Relaxed structures from a DFT study of the Ir vacancy at the 1/2⟨110⟩ edge dislocation in Ir (Fm-3m)

They can include metastable forms and reference structures, such as a clean host or a free molecule. Learned potentials proposed many of the starting structures, and made any amorphous part.

The defect in the dipole's cell (Ir743), relaxed in PBEsol with the first 502 atoms held:
743
Lattice="42.242 0 0 0.0701 26.5451 2.3458 0 0 9.383" pbc="T T T"
Ir 19.674 1.133 0.743
Ir 2.668 1.22 0.73
Ir 16.853 1.278 0.72
Ir 5.489 1.352 0.706
Ir 8.315 1.439 0.677
Ir 11.181 1.449 0.669
Ir 14.026 1.4 0.69
Ir 28.224 7.383 0.734
Ir 30.926 7.353 0.733
Ir 33.63 7.372 0.733
Ir 36.332 7.435 0.734
Ir 25.526 7.457 0.736
Ir 39.026 7.532 0.736
Ir 22.84 7.565 0.741
Ir 41.702 7.654 0.747
Ir 36.507 0.834 0.788
Ir 39.303 0.955 0.769
Ir 42.103 1.085 0.75
Ir 20.177 7.7 0.76
Ir 2.107 7.796 0.775
Ir 17.555 7.863 0.803
Ir 4.707 7.96 0.83
Ir 7.276 8.044 0.896
Ir 9.841 8.022 0.949
Ir 12.414 8.031 0.931
Ir 14.977 8.009 0.867
Ir 6.8 3.602 1.431
Ir 9.733 3.622 1.377
Ir 12.665 3.618 1.392
Ir 26.747 3.003 1.547
Ir 23.969 3.109 1.533
Ir 37.836 3.08 1.538
Ir 21.181 3.238 1.515
Ir 40.616 3.198 1.523
Ir 1.162 3.329 1.503
Ir 18.383 3.382 1.49
Ir 3.962 3.468 1.474
Ir 15.565 3.534 1.456
Ir 34.949 9.616 1.505
Ir 37.622 9.698 1.511
Ir 40.283 9.813 1.522
Ir 0.686 9.95 1.541
Ir 21.604 9.854 1.529
Ir 40.096 16.521 1.542
Ir 29.52 2.937 1.554
Ir 32.292 2.931 1.555
Ir 35.063 2.984 1.55
Ir 18.97 10.005 1.554
Ir 3.313 10.1 1.57
Ir 5.931 10.223 1.606
Ir 13.737 10.248 1.623
Ir 16.351 10.158 1.589
Ir 8.541 10.271 1.633
Ir 11.137 10.272 1.638
Ir 0.492 16.664 1.564
Ir 3.149 16.787 1.577
Ir 16.514 16.827 1.579
Ir 5.818 16.881 1.584
Ir 8.494 16.936 1.588
Ir 11.169 16.945 1.59
Ir 13.844 16.908 1.586
Ir 8.284 5.759 2.011
Ir 11.192 5.761 1.983
Ir 14.15 5.728 2.069
Ir 17.116 5.632 2.23
Ir 5.264 5.703 2.182
Ir 30.916 5.138 2.314
Ir 25.435 5.249 2.306
Ir 28.178 5.171 2.312
Ir 33.652 5.159 2.313
Ir 36.393 5.227 2.308
Ir 39.138 5.327 2.3
Ir 22.684 5.359 2.296
Ir 41.892 5.447 2.288
Ir 19.923 5.49 2.277
Ir 2.424 5.579 2.26
Ir 38.904 11.98 2.296
Ir 41.544 12.115 2.315
Ir 1.937 12.261 2.339
Ir 41.312 18.822 2.337
Ir 40.864 25.39 2.347
Ir 1.424 25.523 2.329
Ir 4.221 25.648 2.309
Ir 18.241 25.573 2.321
Ir 7.017 25.749 2.291
Ir 15.44 25.696 2.301
Ir 9.823 25.798 2.282
Ir 12.638 25.779 2.285
Ir 17.726 12.317 2.352
Ir 4.569 12.395 2.368
Ir 15.094 12.433 2.383
Ir 7.204 12.476 2.398
Ir 9.835 12.503 2.415
Ir 12.462 12.49 2.409
Ir 1.739 18.95 2.353
Ir 4.428 19.056 2.357
Ir 7.128 19.131 2.358
Ir 15.235 19.091 2.356
Ir 9.832 19.166 2.358
Ir 12.534 19.152 2.358
Ir 38.052 25.254 2.368
Ir 6.901 1.404 3.036
Ir 12.611 1.437 3.022
Ir 9.741 1.451 3.015
Ir 35.109 0.785 3.143
Ir 37.904 0.892 3.124
Ir 40.702 1.019 3.105
Ir 21.08 1.062 3.099
Ir 1.263 1.153 3.086
Ir 18.266 1.205 3.077
Ir 4.078 1.289 3.065
Ir 15.44 1.345 3.052
Ir 26.874 7.415 3.08
Ir 29.575 7.362 3.079
Ir 32.278 7.357 3.079
Ir 34.981 7.399 3.079
Ir 24.181 7.507 3.083
Ir 37.68 7.48 3.08
Ir 21.505 7.63 3.094
Ir 40.367 7.59 3.086
Ir 0.788 7.722 3.104
Ir 18.86 7.777 3.123
Ir 3.413 7.877 3.145
Ir 40.161 14.284 3.102
Ir 0.554 14.429 3.126
Ir 3.196 14.561 3.144
Ir 16.465 14.604 3.149
Ir 0.226 21.094 3.146
Ir 2.979 21.211 3.135
Ir 5.723 21.307 3.128
Ir 13.938 21.339 3.125
Ir 16.682 21.254 3.132
Ir 8.463 21.368 3.123
Ir 11.2 21.38 3.123
Ir 16.264 7.949 3.179
Ir 5.994 8.019 3.209
Ir 13.695 8.034 3.247
Ir 5.849 14.661 3.157
Ir 8.505 14.715 3.168
Ir 11.159 14.723 3.171
Ir 13.813 14.687 3.163
Ir 39.701 20.963 3.17
Ir 8.557 8.041 3.273
Ir 11.129 8.018 3.297
Ir 8.262 3.624 3.741
Ir 11.193 3.619 3.722
Ir 19.783 3.308 3.849
Ir 2.56 3.398 3.836
Ir 5.374 3.54 3.803
Ir 16.979 3.456 3.82
Ir 14.134 3.597 3.773
Ir 30.906 2.926 3.9
Ir 28.134 2.964 3.897
Ir 33.677 2.951 3.899
Ir 36.449 3.028 3.89
Ir 25.36 3.052 3.886
Ir 39.225 3.137 3.877
Ir 22.576 3.172 3.871
Ir 42.009 3.262 3.859
Ir 36.286 9.652 3.853
Ir 38.954 9.752 3.861
Ir 20.285 9.927 3.886
Ir 41.608 9.879 3.876
Ir 2.001 10.024 3.9
Ir 17.659 10.085 3.916
Ir 4.623 10.17 3.934
Ir 41.413 16.594 3.9
Ir 1.818 16.728 3.917
Ir 4.482 16.838 3.927
Ir 7.156 16.914 3.933
Ir 9.832 16.946 3.935
Ir 12.507 16.933 3.934
Ir 15.18 16.873 3.929
Ir 40.962 23.214 3.93
Ir 1.507 23.342 3.911
Ir 18.154 23.39 3.906
Ir 4.286 23.459 3.897
Ir 7.058 23.548 3.886
Ir 15.374 23.501 3.892
Ir 9.83 23.593 3.882
Ir 12.601 23.575 3.884
Ir 15.043 10.213 3.953
Ir 7.238 10.257 3.968
Ir 9.84 10.274 3.984
Ir 12.435 10.265 3.979
Ir 9.744 5.763 4.33
Ir 6.777 5.737 4.43
Ir 12.648 5.752 4.35
Ir 15.676 5.691 4.517
Ir 24.061 5.301 4.647
Ir 37.765 5.274 4.65
Ir 21.305 5.423 4.634
Ir 40.514 5.385 4.641
Ir 1.031 5.513 4.623
Ir 3.833 5.646 4.58
Ir 18.526 5.561 4.604
Ir 37.58 11.921 4.634
Ir 5.619 25.703 4.646
Ir 14.04 25.745 4.637
Ir 8.418 25.781 4.63
Ir 11.232 25.798 4.628
Ir 29.547 5.148 4.66
Ir 32.284 5.142 4.66
Ir 26.807 5.205 4.655
Ir 35.022 5.188 4.657
Ir 40.225 12.045 4.651
Ir 0.62 12.187 4.672
Ir 19.04 12.241 4.683
Ir 3.253 12.332 4.699
Ir 5.886 12.443 4.729
Ir 16.41 12.382 4.713
Ir 13.778 12.468 4.744
Ir 39.99 18.75 4.668
Ir 0.401 18.888 4.692
Ir 3.081 19.006 4.701
Ir 16.582 19.046 4.701
Ir 5.777 19.098 4.703
Ir 13.885 19.127 4.703
Ir 8.48 19.154 4.704
Ir 11.183 19.165 4.704
Ir 39.46 25.323 4.703
Ir 19.644 25.504 4.677
Ir 42.266 25.457 4.684
Ir 2.823 25.587 4.665
Ir 16.84 25.638 4.656
Ir 8.52 12.495 4.755
Ir 11.148 12.501 4.761
Ir 19.675 1.132 5.434
Ir 42.103 1.085 5.442
Ir 2.668 1.22 5.422
Ir 16.853 1.279 5.411
Ir 5.489 1.353 5.398
Ir 8.315 1.439 5.369
Ir 11.181 1.449 5.36
Ir 14.027 1.4 5.381
Ir 28.224 7.383 5.425
Ir 30.926 7.353 5.424
Ir 33.63 7.372 5.425
Ir 36.332 7.435 5.425
Ir 25.526 7.457 5.427
Ir 39.026 7.532 5.428
Ir 22.84 7.565 5.433
Ir 41.702 7.653 5.439
Ir 38.845 14.211 5.434
Ir 36.507 0.834 5.479
Ir 39.303 0.955 5.46
Ir 20.177 7.7 5.451
Ir 2.107 7.796 5.467
Ir 17.555 7.863 5.494
Ir 4.706 7.96 5.521
Ir 41.478 14.357 5.46
Ir 1.874 14.498 5.481
Ir 17.789 14.546 5.487
Ir 4.521 14.617 5.497
Ir 7.177 14.694 5.509
Ir 9.832 14.725 5.517
Ir 12.485 14.711 5.514
Ir 15.139 14.652 5.502
Ir 41.089 21.03 5.501
Ir 1.604 21.155 5.486
Ir 4.352 21.263 5.477
Ir 7.094 21.343 5.471
Ir 15.309 21.3 5.474
Ir 9.832 21.38 5.468
Ir 12.568 21.366 5.469
Ir 7.276 8.044 5.588
Ir 9.841 8.022 5.641
Ir 12.414 8.031 5.622
Ir 14.977 8.009 5.559
Ir 15.564 3.534 6.148
Ir 6.8 3.602 6.122
Ir 9.733 3.622 6.068
Ir 12.665 3.618 6.084
Ir 29.52 2.937 6.245
Ir 32.292 2.931 6.246
Ir 26.747 3.003 6.238
Ir 35.063 2.984 6.241
Ir 23.969 3.109 6.225
Ir 37.836 3.08 6.229
Ir 21.181 3.238 6.207
Ir 40.616 3.198 6.214
Ir 1.162 3.329 6.194
Ir 18.384 3.381 6.181
Ir 3.962 3.468 6.166
Ir 34.949 9.616 6.197
Ir 37.622 9.698 6.203
Ir 40.283 9.813 6.213
Ir 0.686 9.95 6.232
Ir 21.604 9.854 6.221
Ir 18.97 10.005 6.245
Ir 40.096 16.521 6.234
Ir 2.897 23.403 6.249
Ir 16.763 23.449 6.244
Ir 5.673 23.508 6.236
Ir 13.988 23.544 6.232
Ir 8.444 23.577 6.229
Ir 11.215 23.592 6.228
Ir 3.313 10.1 6.262
Ir 5.931 10.223 6.298
Ir 13.737 10.248 6.314
Ir 16.351 10.158 6.28
Ir 8.541 10.271 6.324
Ir 11.137 10.272 6.33
Ir 0.492 16.664 6.256
Ir 3.149 16.787 6.269
Ir 16.514 16.827 6.271
Ir 5.818 16.881 6.276
Ir 8.494 16.936 6.28
Ir 11.169 16.945 6.281
Ir 13.844 16.908 6.277
Ir 39.565 23.145 6.288
Ir 0.115 23.28 6.266
Ir 8.284 5.759 6.702
Ir 11.192 5.761 6.675
Ir 14.15 5.728 6.76
Ir 17.116 5.632 6.922
Ir 5.264 5.703 6.873
Ir 30.916 5.138 7.006
Ir 25.435 5.249 6.998
Ir 28.178 5.17 7.004
Ir 33.652 5.159 7.005
Ir 36.393 5.227 7
Ir 39.138 5.327 6.992
Ir 22.684 5.359 6.987
Ir 41.892 5.447 6.98
Ir 19.923 5.49 6.968
Ir 2.424 5.579 6.952
Ir 38.904 11.98 6.988
Ir 41.544 12.115 7.006
Ir 1.936 12.261 7.031
Ir 17.726 12.317 7.043
Ir 41.312 18.822 7.029
Ir 1.739 18.95 7.044
Ir 4.428 19.056 7.048
Ir 7.128 19.131 7.049
Ir 15.235 19.091 7.048
Ir 9.832 19.166 7.05
Ir 12.534 19.152 7.049
Ir 40.864 25.39 7.039
Ir 1.424 25.523 7.02
Ir 4.221 25.648 7.001
Ir 18.241 25.573 7.013
Ir 7.017 25.749 6.983
Ir 15.441 25.696 6.992
Ir 9.823 25.798 6.973
Ir 12.638 25.779 6.977
Ir 4.569 12.395 7.059
Ir 15.094 12.433 7.075
Ir 7.204 12.476 7.089
Ir 9.835 12.503 7.106
Ir 12.462 12.49 7.101
Ir 38.052 25.254 7.06
Ir 15.44 1.345 7.743
Ir 6.901 1.405 7.728
Ir 12.611 1.437 7.714
Ir 9.741 1.451 7.706
Ir 35.109 0.785 7.834
Ir 37.904 0.892 7.816
Ir 40.702 1.019 7.797
Ir 21.08 1.062 7.791
Ir 1.264 1.153 7.778
Ir 18.266 1.205 7.769
Ir 4.078 1.289 7.756
Ir 26.874 7.415 7.772
Ir 29.575 7.362 7.77
Ir 32.278 7.357 7.77
Ir 34.981 7.399 7.771
Ir 24.181 7.507 7.775
Ir 37.68 7.48 7.772
Ir 21.505 7.63 7.786
Ir 40.367 7.59 7.777
Ir 0.788 7.722 7.796
Ir 18.86 7.777 7.815
Ir 3.413 7.877 7.837
Ir 40.161 14.284 7.794
Ir 0.554 14.429 7.817
Ir 3.196 14.561 7.835
Ir 16.465 14.604 7.841
Ir 5.849 14.661 7.849
Ir 0.226 21.094 7.838
Ir 2.979 21.211 7.827
Ir 5.723 21.307 7.819
Ir 13.938 21.339 7.817
Ir 16.682 21.254 7.824
Ir 8.463 21.368 7.815
Ir 11.2 21.38 7.814
Ir 16.264 7.949 7.87
Ir 5.994 8.019 7.9
Ir 13.695 8.034 7.938
Ir 8.505 14.715 7.86
Ir 11.159 14.723 7.863
Ir 13.813 14.687 7.855
Ir 39.701 20.963 7.862
Ir 8.558 8.041 7.964
Ir 11.129 8.018 7.988
Ir 8.262 3.625 8.433
Ir 11.194 3.619 8.413
Ir 19.783 3.308 8.541
Ir 2.56 3.398 8.527
Ir 5.374 3.54 8.494
Ir 16.979 3.456 8.511
Ir 14.134 3.597 8.465
Ir 36.286 9.652 8.545
Ir 30.906 2.926 8.592
Ir 28.134 2.964 8.589
Ir 33.677 2.951 8.591
Ir 36.449 3.028 8.582
Ir 25.359 3.052 8.578
Ir 39.225 3.137 8.568
Ir 22.576 3.172 8.562
Ir 42.009 3.262 8.551
Ir 38.954 9.752 8.553
Ir 20.285 9.927 8.577
Ir 41.608 9.879 8.567
Ir 2.001 10.024 8.591
Ir 17.659 10.085 8.608
Ir 4.623 10.17 8.625
Ir 15.043 10.213 8.644
Ir 41.413 16.594 8.592
Ir 1.818 16.728 8.609
Ir 4.482 16.838 8.619
Ir 7.156 16.914 8.624
Ir 9.832 16.946 8.627
Ir 12.507 16.933 8.625
Ir 15.18 16.873 8.62
Ir 40.962 23.214 8.622
Ir 1.507 23.342 8.603
Ir 18.154 23.39 8.598
Ir 4.286 23.459 8.588
Ir 7.058 23.548 8.577
Ir 15.374 23.501 8.583
Ir 9.83 23.593 8.574
Ir 12.601 23.575 8.575
Ir 7.238 10.257 8.659
Ir 9.84 10.274 8.675
Ir 12.435 10.265 8.671
Ir 9.744 5.764 9.022
Ir 12.648 5.752 9.041
Ir 6.776 5.737 9.122
Ir 15.676 5.691 9.209
Ir 26.807 5.205 9.347
Ir 35.022 5.188 9.348
Ir 24.061 5.301 9.339
Ir 37.765 5.274 9.342
Ir 21.305 5.423 9.326
Ir 40.515 5.385 9.332
Ir 1.031 5.513 9.315
Ir 3.833 5.646 9.271
Ir 18.526 5.561 9.295
Ir 37.58 11.921 9.326
Ir 40.225 12.045 9.342
Ir 16.84 25.638 9.348
Ir 5.619 25.703 9.337
Ir 14.04 25.745 9.329
Ir 8.418 25.781 9.322
Ir 11.232 25.798 9.319
Ir 29.547 5.148 9.351
Ir 32.284 5.142 9.352
Ir 0.62 12.187 9.363
Ir 19.04 12.241 9.374
Ir 3.253 12.332 9.39
Ir 5.886 12.443 9.421
Ir 16.41 12.382 9.404
Ir 8.52 12.495 9.446
Ir 13.777 12.468 9.436
Ir 39.99 18.75 9.36
Ir 0.401 18.888 9.384
Ir 3.081 19.006 9.393
Ir 16.582 19.046 9.392
Ir 5.777 19.098 9.395
Ir 13.885 19.127 9.395
Ir 8.48 19.154 9.395
Ir 11.183 19.165 9.395
Ir 39.46 25.323 9.395
Ir 19.644 25.504 9.369
Ir 42.266 25.457 9.375
Ir 2.823 25.587 9.356
Ir 11.148 12.501 9.452
Ir 38.845 14.211 10.126
Ir 41.478 14.357 10.152
Ir 1.874 14.498 10.172
Ir 17.789 14.546 10.179
Ir 4.521 14.617 10.188
Ir 7.177 14.694 10.201
Ir 9.832 14.725 10.209
Ir 12.485 14.711 10.206
Ir 15.139 14.652 10.194
Ir 41.089 21.03 10.192
Ir 1.604 21.155 10.178
Ir 4.352 21.263 10.168
Ir 7.094 21.343 10.162
Ir 15.309 21.3 10.166
Ir 9.832 21.38 10.16
Ir 12.568 21.366 10.161
Ir 2.897 23.403 10.941
Ir 16.763 23.449 10.936
Ir 5.673 23.508 10.928
Ir 13.988 23.544 10.924
Ir 8.444 23.577 10.92
Ir 11.215 23.592 10.92
Ir 39.565 23.145 10.979
Ir 0.115 23.28 10.957
Ir 30.894 0.713 0.805
Ir 33.705 0.744 0.803
Ir 28.087 0.759 0.801
Ir 25.289 0.857 0.782
Ir 22.486 0.99 0.762
Ir 32.229 16.263 1.449
Ir 26.924 9.631 1.508
Ir 29.598 9.581 1.502
Ir 32.273 9.578 1.501
Ir 24.257 9.728 1.515
Ir 27.075 16.292 1.501
Ir 29.625 16.279 1.466
Ir 34.842 16.279 1.471
Ir 24.461 16.429 1.531
Ir 37.463 16.378 1.508
Ir 21.828 16.574 1.556
Ir 19.182 16.714 1.573
Ir 30.842 18.514 2.119
Ir 33.471 18.483 2.15
Ir 36.057 18.522 2.233
Ir 28.288 11.824 2.274
Ir 30.941 11.795 2.265
Ir 33.595 11.815 2.271
Ir 25.635 11.896 2.289
Ir 36.251 11.875 2.282
Ir 22.989 12.018 2.305
Ir 20.356 12.166 2.325
Ir 25.989 18.569 2.28
Ir 23.307 18.726 2.328
Ir 38.668 18.674 2.3
Ir 20.642 18.871 2.35
Ir 21.049 25.434 2.341
Ir 17.939 18.993 2.355
Ir 26.697 25.147 2.384
Ir 29.511 25.069 2.409
Ir 32.39 25.061 2.414
Ir 35.226 25.128 2.389
Ir 23.868 25.287 2.361
Ir 29.631 14.027 3.028
Ir 32.254 14.028 3.022
Ir 34.888 14.059 3.043
Ir 32.295 0.714 3.148
Ir 26.687 0.802 3.136
Ir 23.89 0.919 3.117
Ir 27.006 14.071 3.054
Ir 37.526 14.148 3.074
Ir 24.375 14.184 3.085
Ir 21.747 14.335 3.114
Ir 19.112 14.481 3.134
Ir 19.436 21.137 3.143
Ir 29.489 0.727 3.151
Ir 36.879 20.833 3.225
Ir 25.03 20.856 3.222
Ir 22.211 21.005 3.166
Ir 27.897 20.628 3.282
Ir 30.956 20.747 3.442
Ir 33.882 20.764 3.389
Ir 28.261 9.6 3.85
Ir 30.936 9.573 3.846
Ir 33.611 9.591 3.849
Ir 25.758 16.344 3.843
Ir 28.351 16.278 3.803
Ir 30.924 16.273 3.788
Ir 33.534 16.26 3.8
Ir 36.153 16.316 3.834
Ir 25.589 9.675 3.857
Ir 22.928 9.787 3.868
Ir 38.777 16.448 3.87
Ir 23.139 16.496 3.886
Ir 20.504 16.645 3.91
Ir 17.85 16.774 3.921
Ir 23.748 23.108 3.95
Ir 20.945 23.257 3.925
Ir 26.602 22.934 3.986
Ir 29.427 22.852 4.02
Ir 32.432 22.887 4.049
Ir 35.335 22.936 3.986
Ir 38.164 23.076 3.955
Ir 29.61 18.541 4.389
Ir 32.213 18.496 4.48
Ir 34.792 18.479 4.546
Ir 26.961 11.848 4.626
Ir 29.616 11.8 4.612
Ir 32.268 11.799 4.61
Ir 34.924 11.838 4.621
Ir 24.311 11.952 4.641
Ir 27.102 18.438 4.62
Ir 37.371 18.588 4.615
Ir 21.672 12.091 4.66
Ir 24.555 18.63 4.661
Ir 21.937 18.798 4.691
Ir 19.273 18.934 4.698
Ir 28.106 25.095 4.747
Ir 25.29 25.202 4.711
Ir 36.64 25.188 4.723
Ir 22.458 25.36 4.696
Ir 30.945 25.045 4.753
Ir 33.818 25.088 4.752
Ir 28.319 14.036 5.385
Ir 30.945 14.02 5.365
Ir 33.573 14.033 5.376
Ir 25.689 14.115 5.416
Ir 36.209 14.093 5.403
Ir 23.059 14.256 5.448
Ir 30.897 0.717 5.498
Ir 33.704 0.744 5.492
Ir 28.087 0.757 5.492
Ir 25.287 0.859 5.474
Ir 22.487 0.99 5.453
Ir 20.428 14.408 5.47
Ir 23.597 20.932 5.524
Ir 38.299 20.896 5.532
Ir 20.814 21.076 5.499
Ir 18.059 21.2 5.484
Ir 26.512 20.796 5.643
Ir 35.403 20.791 5.65
Ir 29.456 20.743 5.766
Ir 32.406 20.757 5.776
Ir 29.653 16.252 6.148
Ir 32.241 16.25 6.14
Ir 26.924 9.632 6.2
Ir 29.598 9.581 6.194
Ir 32.273 9.577 6.193
Ir 24.257 9.728 6.208
Ir 27.054 16.277 6.188
Ir 34.849 16.274 6.161
Ir 24.442 16.409 6.22
Ir 37.469 16.373 6.198
Ir 21.82 16.57 6.247
Ir 19.176 16.712 6.263
Ir 25.153 23.027 6.307
Ir 36.758 23.004 6.315
Ir 22.345 23.187 6.283
Ir 19.548 23.327 6.261
Ir 28.018 22.902 6.363
Ir 30.926 22.881 6.382
Ir 33.896 22.894 6.369
Ir 30.94 18.513 6.79
Ir 33.518 18.48 6.844
Ir 28.39 18.456 6.884
Ir 36.085 18.518 6.927
Ir 28.289 11.829 6.96
Ir 30.943 11.794 6.955
Ir 33.596 11.812 6.961
Ir 25.635 11.897 6.979
Ir 36.252 11.875 6.974
Ir 22.99 12.019 6.997
Ir 20.357 12.167 7.017
Ir 25.844 18.542 6.977
Ir 23.25 18.719 7.021
Ir 38.675 18.672 6.991
Ir 20.607 18.868 7.039
Ir 17.931 18.994 7.047
Ir 21.049 25.435 7.032
Ir 26.692 25.15 7.075
Ir 29.526 25.069 7.105
Ir 32.386 25.059 7.101
Ir 35.228 25.131 7.082
Ir 23.871 25.285 7.051
Ir 29.636 14.024 7.721
Ir 32.259 14.024 7.713
Ir 34.891 14.056 7.735
Ir 29.489 0.73 7.843
Ir 32.303 0.723 7.843
Ir 26.688 0.804 7.829
Ir 23.888 0.922 7.809
Ir 27.003 14.067 7.753
Ir 37.527 14.147 7.765
Ir 24.374 14.185 7.779
Ir 21.746 14.336 7.806
Ir 19.111 14.481 7.826
Ir 19.437 21.14 7.838
Ir 36.886 20.834 7.913
Ir 25.007 20.862 7.908
Ir 22.204 21.008 7.859
Ir 28.031 20.759 8.087
Ir 30.941 20.754 8.121
Ir 33.857 20.764 8.101
Ir 28.261 9.603 8.541
Ir 30.936 9.575 8.538
Ir 33.61 9.594 8.541
Ir 25.588 9.677 8.549
Ir 28.359 16.263 8.52
Ir 30.95 16.25 8.495
Ir 33.543 16.258 8.495
Ir 36.158 16.315 8.525
Ir 22.929 9.79 8.56
Ir 25.754 16.347 8.557
Ir 38.779 16.448 8.563
Ir 23.14 16.497 8.586
Ir 20.503 16.644 8.603
Ir 17.849 16.774 8.614
Ir 23.75 23.113 8.643
Ir 38.165 23.077 8.645
Ir 20.945 23.259 8.617
Ir 26.576 22.949 8.673
Ir 29.492 22.892 8.739
Ir 32.401 22.894 8.737
Ir 35.338 22.933 8.679
Ir 29.665 18.493 9.177
Ir 32.23 18.507 9.151
Ir 34.798 18.482 9.235
Ir 26.962 11.845 9.319
Ir 29.614 11.8 9.303
Ir 32.263 11.812 9.306
Ir 34.922 11.841 9.313
Ir 24.316 11.965 9.336
Ir 27.16 18.474 9.314
Ir 24.576 18.638 9.347
Ir 37.373 18.59 9.307
Ir 21.674 12.094 9.352
Ir 21.943 18.797 9.374
Ir 19.278 18.934 9.391
Ir 28.101 25.098 9.435
Ir 33.813 25.086 9.439
Ir 25.284 25.213 9.41
Ir 36.639 25.187 9.414
Ir 22.456 25.362 9.388
Ir 30.955 25.067 9.457
Ir 28.319 14.038 10.079
Ir 30.942 14.03 10.063
Ir 33.572 14.039 10.069
Ir 25.692 14.123 10.11
Ir 36.208 14.097 10.096
Ir 23.062 14.262 10.141
Ir 20.43 14.411 10.162
Ir 23.606 20.935 10.223
Ir 38.299 20.897 10.226
Ir 20.82 21.075 10.192
Ir 18.06 21.199 10.175
Ir 26.488 20.789 10.308
Ir 35.416 20.792 10.335
Ir 29.504 20.726 10.499
Ir 32.356 20.755 10.471
Ir 28.014 22.878 11.046
Ir 25.161 23.033 11.007
Ir 36.76 23.006 11.007
Ir 22.348 23.187 10.975
Ir 19.549 23.326 10.953
Ir 30.937 22.897 11.1
Ir 33.884 22.887 11.051
